Relaxed surfaces of ZrAl2Te4 (R3m)

Miller indices refer to the conventional cell with roughly a = 4.0 Å, c = 44.2 Å. A slab's termination, or an adsorbate's site, needn't be the most stable one. Unless it was free, the lattice is the bulk crystal's, which may come from another functional.

A (0001) slab (2 Al, 4 Te and 1 Zr atoms), relaxed in r2SCAN+rVV10:
7
Lattice="4.0408 0 0 -2.0204 3.4995 0 0 0 26.1881" pbc="T T F"
Te 0 0 7.503
Al 2.02 1.166 8.764
Te 2.02 1.166 11.336
Zr 0 0 13.095
Te 2.02 1.166 14.853
Al 2.02 1.166 17.425
Te 0 0 18.686
